Relaxed structures from a DFT study of H on N's site at the perfect basal screw dislocation in GaN (P63mc)

They can include metastable forms and reference structures, such as a clean host or a free molecule. Learned potentials proposed many of the starting structures, and made any amorphous part.

The defect in the dipole's cell (Ga288HN287, charge +1, net moment 1 μB), relaxed in r2SCAN:
576
Lattice="16.6421 -15.5336 1.5917 16.5744 15.5336 -1.592 0 0 12.7345" pbc="T T T"
N 23.264 7.471 -0.655
Ga 10.366 8.083 -0.636
Ga 23.251 5.535 -0.531
N 12.207 7.453 -0.48
Ga 21.423 8.108 -0.498
N 21.434 10.055 -0.487
Ga 12.212 10.669 -0.502
N 21.423 4.886 -0.372
Ga 12.222 5.501 -0.417
N 17.741 7.46 -0.399
Ga 15.9 8.093 -0.399
N 15.901 10.044 -0.41
Ga 17.74 10.684 -0.398
N 15.909 4.865 -0.307
Ga 17.742 5.51 -0.311
N 17.734 12.635 -0.329
Ga 15.896 13.268 -0.314
N 12.208 2.265 -0.179
Ga 21.363 2.939 -0.181
N 17.733 2.276 -0.121
Ga 15.897 2.916 -0.137
N 15.933 -0.316 0.142
Ga 17.761 0.328 0.12
N 21.441 -0.32 0.221
Ga 12.242 0.32 0.186
N 3.855 2.277 0.202
Ga 29.709 2.923 0.172
N 17.77 -2.902 0.326
Ga 15.93 -2.266 0.303
Ga 23.241 0.345 0.316
N 12.246 -2.917 0.395
Ga 21.456 -2.273 0.422
N 10.431 -0.321 0.382
Ga 10.414 -2.263 0.539
N 25.956 2.234 0.462
Ga 23.306 -4.851 0.648
N 23.297 -2.891 0.619
Ga 7.611 2.905 0.559
N 7.614 4.855 0.607
N 10.402 -5.497 0.664
Ga 26.029 5.535 0.692
N 27.013 -5.494 0.92
Ga 6.7 -4.839 0.949
N 9.431 7.443 0.942
Ga 24.195 8.114 0.915
N 6.691 -2.887 0.97
Ga 27.021 -2.274 1.026
N 24.212 4.867 1.034
Ga 9.445 5.489 0.961
N 27.03 -0.326 1.149
N 20.5 7.47 1.11
Ga 13.137 8.085 1.119
N 13.141 10.036 1.094
Ga 20.504 10.688 1.121
N 28.854 -2.913 1.178
Ga 4.855 -2.265 1.175
N 9.394 2.251 1.245
Ga 24.183 2.915 1.164
N 13.151 4.86 1.199
Ga 20.492 5.525 1.219
N 14.978 7.454 1.194
Ga 18.659 8.101 1.187
N 18.665 10.05 1.186
Ga 14.979 10.674 1.183
Ga 6.646 0.354 1.317
N 18.663 4.874 1.292
Ga 14.985 5.503 1.27
N 14.978 12.626 1.263
Ga 18.66 13.271 1.271
N 4.838 -0.314 1.386
N 32.528 -0.313 1.427
Ga 28.841 0.32 1.377
N 20.454 2.275 1.436
Ga 13.139 2.913 1.403
Ga 1.145 0.33 1.466
N 14.974 2.272 1.471
Ga 18.633 2.924 1.461
N 14.964 -13.26 1.699
Ga 18.675 -12.61 1.742
N 18.681 -0.317 1.742
Ga 15.002 0.323 1.717
N 13.178 -0.321 1.793
Ga 20.5 0.335 1.764
N 28.8 2.267 1.762
Ga 4.794 2.928 1.833
N 18.694 -10.66 1.906
Ga 15.014 -10.027 1.919
N 15.01 -2.906 1.911
Ga 18.688 -2.268 1.912
N 13.173 -10.671 1.991
Ga 20.533 -10.021 1.994
N 15.005 -8.079 1.994
Ga 18.692 -7.439 2.006
N 18.695 -5.488 2
Ga 15.01 -4.854 1.997
N 20.527 -2.904 2.012
Ga 13.171 -2.269 1.96
N 24.283 -0.307 2.017
Ga 9.446 0.323 1.965
N 6.589 2.246 2.021
Ga 26.993 2.933 1.999
N 20.531 -8.072 2.091
Ga 13.169 -7.436 2.069
N 13.171 -5.492 2.082
Ga 20.535 -4.857 2.07
N 9.464 -2.9 2.173
Ga 24.244 -2.261 2.219
N 26.996 4.868 2.216
Ga 6.662 5.488 2.188
N 9.456 -8.063 2.261
Ga 24.235 -7.452 2.294
N 24.241 -5.495 2.259
Ga 9.473 -4.847 2.27
N 7.632 -5.474 2.524
Ga 26.079 -4.863 2.499
N 23.265 7.456 2.525
Ga 10.368 8.076 2.546
N 26.069 -2.908 2.574
Ga 7.641 -2.249 2.552
N 10.391 4.852 2.595
Ga 23.262 5.507 2.633
N 12.209 7.449 2.704
Ga 21.427 8.104 2.688
N 21.435 10.054 2.698
Ga 12.213 10.661 2.68
N 3.923 -2.895 2.767
Ga 29.784 -2.276 2.796
N 7.687 -0.306 2.759
Ga 26.049 0.321 2.751
N 23.187 2.246 2.829
Ga 10.381 2.909 2.836
N 21.427 4.88 2.807
Ga 12.223 5.498 2.767
N 17.741 7.46 2.787
Ga 15.9 8.091 2.786
N 15.904 10.041 2.774
Ga 17.742 10.682 2.787
N 29.785 -0.323 2.944
N 15.907 4.865 2.878
Ga 17.74 5.511 2.877
N 17.74 12.632 2.855
Ga 15.904 13.263 2.87
N 2.076 -0.312 3.032
Ga 3.902 0.343 3.025
Ga 31.612 0.32 3.041
N 12.209 2.265 3.006
Ga 21.389 2.93 2.983
N 17.723 2.275 3.073
Ga 15.891 2.916 3.052
N 17.746 -13.257 3.307
Ga 15.916 -12.616 3.309
N 15.927 -0.317 3.329
Ga 17.753 0.327 3.309
N 21.444 -0.322 3.399
Ga 12.243 0.32 3.371
N 3.858 2.277 3.384
Ga 29.758 2.916 3.355
N 15.934 -10.669 3.494
Ga 17.772 -10.024 3.504
N 17.767 -2.903 3.512
Ga 15.928 -2.266 3.489
Ga 23.25 0.341 3.474
N 25.986 2.246 3.535
N 21.461 -10.655 3.587
Ga 12.255 -10.019 3.611
N 17.769 -8.075 3.592
Ga 15.931 -7.439 3.585
N 15.932 -5.491 3.591
Ga 17.771 -4.854 3.584
N 12.247 -2.912 3.58
Ga 21.456 -2.276 3.602
N 10.431 -0.319 3.567
N 12.238 -8.075 3.667
Ga 21.463 -7.445 3.697
N 21.467 -5.491 3.677
Ga 12.246 -4.856 3.681
Ga 10.414 -2.262 3.724
Ga 7.61 2.905 3.743
Ga 10.401 -7.431 3.834
Ga 23.305 -4.856 3.828
N 23.296 -2.898 3.798
N 7.613 4.855 3.791
Ga 26.047 5.508 3.848
N 23.3 -8.091 3.864
N 10.405 -5.487 3.851
N 27.015 -5.504 4.101
Ga 6.698 -4.834 4.137
Ga 9.444 5.489 4.146
N 9.431 7.443 4.127
Ga 24.2 8.1 4.092
N 6.69 -2.883 4.156
Ga 27.024 -2.281 4.197
N 24.223 4.856 4.207
N 27.044 -0.333 4.317
Ga 24.217 2.906 4.283
N 20.503 7.465 4.294
Ga 13.139 8.081 4.302
N 13.144 10.03 4.277
Ga 20.505 10.686 4.306
N 28.856 -2.923 4.36
Ga 4.853 -2.263 4.361
N 9.393 2.252 4.429
N 13.151 4.86 4.385
Ga 20.499 5.518 4.399
N 14.98 7.452 4.379
Ga 18.662 8.098 4.372
N 18.666 10.048 4.372
Ga 14.982 10.669 4.367
N 14.985 12.619 4.446
Ga 6.644 0.354 4.502
N 18.668 4.872 4.475
Ga 14.986 5.502 4.457
Ga 18.66 13.27 4.458
N 4.835 -0.313 4.571
N 32.544 -0.32 4.612
Ga 28.857 0.308 4.55
N 20.472 2.273 4.612
Ga 13.139 2.913 4.59
Ga 18.646 2.922 4.642
Ga 1.156 0.329 4.65
N 14.975 2.272 4.661
N 15.006 -13.265 4.89
Ga 18.679 -12.61 4.922
N 18.686 -0.317 4.925
Ga 15.002 0.323 4.905
Ga 20.507 0.334 4.944
N 28.823 2.254 4.929
N 13.178 -0.32 4.979
Ga 4.791 2.927 5.019
N 18.695 -10.66 5.09
Ga 15.019 -10.027 5.102
N 15.009 -2.907 5.097
Ga 13.171 -2.268 5.146
Ga 18.689 -2.268 5.096
Ga 9.446 0.324 5.149
Ga 27.008 2.92 5.078
N 13.183 -10.674 5.171
Ga 20.533 -10.021 5.178
N 15.008 -8.079 5.178
Ga 18.693 -7.439 5.191
N 18.695 -5.488 5.184
Ga 15.01 -4.855 5.183
N 20.528 -2.905 5.194
N 24.289 -0.32 5.186
N 6.588 2.246 5.205
N 20.532 -8.072 5.275
Ga 13.171 -7.44 5.252
N 13.171 -5.495 5.267
Ga 20.535 -4.858 5.253
N 9.462 -8.081 5.438
N 24.239 -5.5 5.441
N 9.463 -2.901 5.358
Ga 24.245 -2.272 5.394
N 27.006 4.851 5.385
Ga 6.662 5.488 5.373
Ga 24.234 -7.456 5.477
Ga 9.472 -4.848 5.456
N 7.634 -5.484 5.705
Ga 26.078 -4.875 5.676
N 26.069 -2.924 5.743
Ga 7.641 -2.249 5.737
N 23.271 7.447 5.705
Ga 10.367 8.079 5.732
N 10.39 4.853 5.779
Ga 23.271 5.498 5.802
N 7.686 -0.306 5.944
Ga 26.058 0.306 5.89
N 12.209 7.452 5.889
Ga 21.432 8.098 5.87
N 21.437 10.048 5.882
Ga 12.22 10.653 5.864
N 3.923 -2.897 5.953
Ga 29.793 -2.287 5.973
N 23.203 2.239 6.001
Ga 10.38 2.91 6.02
N 21.436 4.876 5.987
Ga 12.222 5.5 5.952
N 17.743 7.457 5.971
Ga 15.901 8.089 5.972
N 15.903 10.04 5.961
Ga 17.741 10.681 5.972
N 17.736 12.632 6.042
N 29.807 -0.337 6.116
N 15.913 4.864 6.064
Ga 17.747 5.507 6.061
Ga 15.898 13.263 6.058
N 2.075 -0.313 6.223
Ga 3.901 0.342 6.212
Ga 31.628 0.316 6.219
N 12.207 2.265 6.19
Ga 15.903 2.915 6.238
Ga 21.407 2.928 6.158
N 17.743 2.275 6.262
N 17.763 -13.259 6.494
Ga 15.94 -12.616 6.495
N 15.934 -0.316 6.514
Ga 17.763 0.327 6.495
Ga 29.783 2.909 6.514
N 21.452 -0.325 6.579
Ga 12.242 0.321 6.555
Ga 23.256 0.338 6.635
N 25.996 2.236 6.62
N 3.857 2.277 6.572
N 15.937 -10.669 6.679
Ga 17.775 -10.023 6.69
N 17.771 -2.902 6.698
Ga 15.931 -2.266 6.674
N 21.461 -10.655 6.772
Ga 12.261 -10.028 6.789
N 12.241 -8.083 6.849
N 17.77 -8.075 6.777
Ga 15.931 -7.441 6.77
N 15.933 -5.492 6.776
Ga 17.772 -4.853 6.769
N 12.246 -2.918 6.765
Ga 21.458 -2.277 6.783
N 10.431 -0.321 6.751
Ga 21.463 -7.444 6.882
N 21.467 -5.49 6.862
Ga 12.244 -4.864 6.866
Ga 10.414 -2.263 6.908
Ga 7.609 2.906 6.927
Ga 10.401 -7.449 7.016
N 10.404 -5.5 7.035
Ga 23.306 -4.86 7.01
N 23.298 -2.901 6.977
N 7.613 4.855 6.975
Ga 26.053 5.474 7.025
N 23.301 -8.089 7.05
N 27.015 -5.498 7.288
Ga 6.701 -4.841 7.319
N 6.691 -2.888 7.34
Ga 9.444 5.491 7.33
N 9.431 7.446 7.311
Ga 24.206 8.088 7.272
Ga 27.038 -2.326 7.352
N 27.084 -0.383 7.43
Ga 24.239 2.91 7.439
N 24.226 4.851 7.386
N 28.87 -2.933 7.541
Ga 4.855 -2.265 7.545
N 20.506 7.46 7.477
Ga 13.137 8.084 7.489
N 13.139 10.035 7.469
Ga 20.506 10.685 7.488
N 9.392 2.252 7.613
N 13.151 4.861 7.569
Ga 14.986 5.502 7.64
Ga 20.509 5.512 7.581
N 14.978 7.453 7.563
Ga 18.665 8.096 7.555
N 18.667 10.046 7.556
Ga 14.978 10.672 7.553
N 14.972 12.624 7.634
Ga 18.659 13.27 7.641
Ga 28.887 0.281 7.714
Ga 6.645 0.354 7.686
N 18.678 4.868 7.66
N 4.837 -0.315 7.756
N 32.531 -0.319 7.808
Ga 1.147 0.328 7.84
N 14.975 2.272 7.841
N 20.52 2.274 7.809
Ga 13.14 2.914 7.772
Ga 18.674 2.919 7.831
N 15.023 -13.27 8.069
Ga 18.677 -12.612 8.114
N 18.702 -0.313 8.11
Ga 15.003 0.323 8.087
Ga 20.529 0.332 8.133
N 28.871 2.226 8.087
Ga 27.077 2.826 8.117
N 13.179 -0.321 8.162
Ga 4.793 2.928 8.204
N 18.694 -10.662 8.277
Ga 15.018 -10.03 8.288
N 15.009 -2.909 8.28
Ga 13.171 -2.269 8.329
Ga 18.695 -2.266 8.28
Ga 9.446 0.324 8.332
N 13.18 -10.685 8.356
Ga 20.533 -10.021 8.363
N 15.006 -8.083 8.363
Ga 13.166 -7.452 8.437
Ga 18.694 -7.438 8.375
N 18.699 -5.487 8.368
Ga 15.008 -4.858 8.366
Ga 20.539 -4.854 8.439
N 20.536 -2.898 8.382
N 24.292 -0.325 8.368
N 6.588 2.245 8.39
N 20.532 -8.072 8.46
N 13.17 -5.505 8.452
N 9.464 -2.904 8.541
N 9.47 -8.111 8.624
N 24.242 -5.49 8.627
Ga 9.473 -4.851 8.637
Ga 24.237 -2.286 8.575
N 26.977 4.738 8.582
Ga 6.663 5.49 8.556
Ga 24.235 -7.45 8.662
N 7.638 -5.493 8.888
Ga 26.081 -4.863 8.866
N 26.077 -2.896 8.93
Ga 7.641 -2.251 8.92
N 23.271 7.449 8.885
Ga 10.366 8.083 8.916
Ga 26.098 0.14 8.974
N 10.39 4.854 8.962
Ga 23.273 5.502 8.984
N 3.923 -2.898 9.136
N 7.687 -0.308 9.127
Ga 12.222 5.5 9.135
N 12.206 7.452 9.073
Ga 21.433 8.1 9.051
N 15.902 10.043 9.144
N 21.438 10.049 9.064
Ga 12.208 10.669 9.05
Ga 29.778 -2.282 9.167
Ga 10.38 2.91 9.202
N 15.912 4.865 9.245
N 21.447 4.868 9.174
Ga 17.746 5.508 9.241
N 17.742 7.458 9.152
Ga 15.901 8.092 9.154
Ga 17.74 10.682 9.154
N 17.733 12.633 9.224
Ga 15.896 13.267 9.24
N 29.767 -0.327 9.327
H 26.255 1.864 9.266
N 23.355 2.271 9.256
N 2.075 -0.314 9.407
Ga 3.9 0.342 9.395
Ga 31.598 0.319 9.415
N 12.207 2.265 9.372
N 17.738 2.274 9.433
Ga 15.901 2.915 9.416
Ga 21.464 2.922 9.357
N 17.749 -13.26 9.685
Ga 15.919 -12.622 9.693
N 15.935 -0.317 9.695
Ga 12.242 0.32 9.737
Ga 17.764 0.327 9.674
Ga 29.712 2.914 9.737
N 21.488 -0.304 9.767
N 3.855 2.277 9.755
N 15.933 -10.673 9.867
Ga 17.772 -10.026 9.874
N 12.246 -2.917 9.947
N 17.771 -2.901 9.879
Ga 15.931 -2.267 9.855
N 10.431 -0.321 9.933
Ga 23.312 0.35 9.862
N 21.462 -10.655 9.956
Ga 12.244 -10.059 9.977
N 12.229 -8.109 10.034
N 17.769 -8.076 9.96
Ga 15.931 -7.441 9.954
N 15.934 -5.493 9.958
N 21.471 -5.488 10.045
Ga 12.243 -4.861 10.047
Ga 17.772 -4.852 9.951
Ga 21.468 -2.263 9.971
Ga 21.464 -7.443 10.065
Ga 10.414 -2.264 10.09
Ga 7.61 2.906 10.11
N 23.302 -8.088 10.233
Ga 10.399 -7.448 10.196
N 10.404 -5.501 10.216
Ga 23.308 -4.853 10.2
N 23.306 -2.891 10.17
N 7.613 4.856 10.158
Ga 26.041 5.481 10.215
N 27.01 -5.494 10.474
Ga 6.703 -4.844 10.501
N 6.692 -2.891 10.522
Ga 9.444 5.491 10.513
N 9.431 7.446 10.494
Ga 24.202 8.09 10.456
Ga 27.01 -2.271 10.574
N 24.201 4.902 10.595
N 13.137 10.039 10.646
N 28.84 -2.907 10.731
Ga 4.856 -2.266 10.727
N 26.983 -0.283 10.673
N 14.977 7.455 10.745
N 20.505 7.463 10.657
Ga 13.136 8.088 10.67
Ga 18.662 8.098 10.736
N 18.666 10.048 10.738
Ga 14.975 10.678 10.735
Ga 20.504 10.687 10.67
N 9.393 2.252 10.796
N 13.151 4.861 10.751
N 18.672 4.872 10.84
Ga 14.985 5.504 10.821
Ga 20.504 5.516 10.761
N 14.967 12.631 10.814
Ga 18.659 13.271 10.823
N 4.838 -0.316 10.938
Ga 28.808 0.332 10.916
Ga 6.645 0.354 10.868
Ga 24.141 2.982 10.855
N 32.528 -0.316 10.987
Ga 1.144 0.33 11.021
N 14.975 2.272 11.02
N 20.495 2.279 10.969
Ga 13.14 2.914 10.954
Ga 18.658 2.922 11
N 14.971 -13.265 11.27
Ga 18.675 -12.611 11.298
N 13.179 -0.321 11.344
N 18.7 -0.313 11.289
Ga 15.003 0.323 11.268
Ga 20.525 0.338 11.308
N 28.677 2.287 11.294
Ga 4.793 2.928 11.386
N 13.169 -10.68 11.548
N 18.694 -10.661 11.46
Ga 15.011 -10.031 11.469
Ga 20.533 -10.021 11.546
N 15.003 -8.083 11.544
Ga 15.008 -4.857 11.548
N 15.009 -2.909 11.462
Ga 13.171 -2.269 11.511
Ga 18.695 -2.265 11.462
Ga 9.446 0.324 11.515
N 20.532 -8.071 11.642
Ga 13.165 -7.447 11.614
Ga 18.693 -7.438 11.558
N 13.169 -5.501 11.63
N 18.698 -5.487 11.551
Ga 20.538 -4.854 11.62
N 20.535 -2.898 11.559
N 24.277 -0.294 11.587
N 6.589 2.245 11.573
N 9.464 -2.904 11.724
Ga 26.88 3.007 11.67
Ga 6.663 5.489 11.739
N 9.466 -8.103 11.797
Ga 24.235 -7.45 11.846
N 24.242 -5.49 11.812
Ga 9.472 -4.851 11.82
Ga 24.241 -2.256 11.775
N 26.989 4.915 11.797
N 7.636 -5.492 12.072
Ga 26.078 -4.856 12.052
N 26.068 -2.895 12.127
Ga 7.641 -2.25 12.102
N 10.391 4.853 12.145
N 3.922 -2.896 12.318
Ga 29.774 -2.264 12.346
N 7.687 -0.307 12.309
Ga 26.031 0.319 12.326
N 23.155 2.257 12.439
Ga 10.381 2.909 12.385
N 29.757 -0.304 12.488
N 2.074 -0.312 12.586
Ga 3.901 0.342 12.577
Ga 31.594 0.324 12.589
N 17.744 -13.258 12.864
Ga 15.914 -12.616 12.869
N 15.932 -10.668 13.047
N 21.462 -10.655 13.139
Ga 17.771 -10.024 13.056
N 17.767 -8.075 13.142
Ga 15.928 -7.441 13.136
N 15.932 -5.492 13.141
Ga 17.771 -4.853 13.133
Ga 12.258 -10.013 13.165
N 12.239 -8.073 13.218
Ga 21.463 -7.443 13.248
N 21.468 -5.488 13.228
Ga 12.243 -4.862 13.229
N 23.301 -8.089 13.416
Ga 10.396 -7.446 13.378
